Relaxed crystal structures

LaIn5 (Immm), relaxed in r2SCAN+rVV10:
{"group": "Immm", "cell": {"a": 5.006, "b": 6.628, "c": 9.473}, "sites": [["La", "2a", 0, 0, 0], ["In", "2d", 0.5, 0, 0.5], ["In", "8l", 0, 0.2435, 0.3338]]}

LaIn5 (Cmmm), relaxed in r2SCAN+rVV10:
{"group": "Cmmm", "cell": {"a": 4.789, "b": 13.379, "c": 4.906}, "sites": [["La", "2a", 0, 0, 0], ["In", "2c", 0.5, 0, 0.5], ["In", "4i", 0, 0.3201, 0], ["In", "4j", 0, 0.1703, 0.5]]}

Y2InAl2 (Cmmm), relaxed in r2SCAN+rVV10:
{"group": "Cmmm", "cell": {"a": 4.513, "b": 14.447, "c": 3.504}, "sites": [["Y", "4i", 0, 0.1212, 0], ["In", "2c", 0.5, 0, 0.5], ["Al", "4j", 0, 0.2975, 0.5]]}

Y2InAl2 (P4/mbm), relaxed in r2SCAN+rVV10:
{"group": "P4/mbm", "cell": {"a": 7.177, "c": 4.568}, "sites": [["Y", "4h", 0.1701, 0.6701, 0.5], ["In", "2a", 0, 0, 0], ["Al", "4g", 0.3721, 0.8721, 0]]}

Ho4In3 (R-3), relaxed in r2SCAN+rVV10:
{"group": "R-3", "cell": {"a": 13.977, "c": 6.512}, "sites": [["Ho", "3a", 0, 0, 0], ["Ho", "3b", 0, 0, 0.5], ["Ho", "18f", 0.0531, 0.2519, 0.1813], ["In", "18f", 0.0487, 0.2247, 0.7016]]}

Ho4In3 (I4/mmm), relaxed in r2SCAN+rVV10:
{"group": "I4/mmm", "cell": {"a": 3.713, "c": 26.712}, "sites": [["Ho", "4e", 0, 0, 0.4305], ["Ho", "4e", 0, 0, 0.2923], ["In", "2a", 0, 0, 0], ["In", "4e", 0, 0, 0.1399]]}
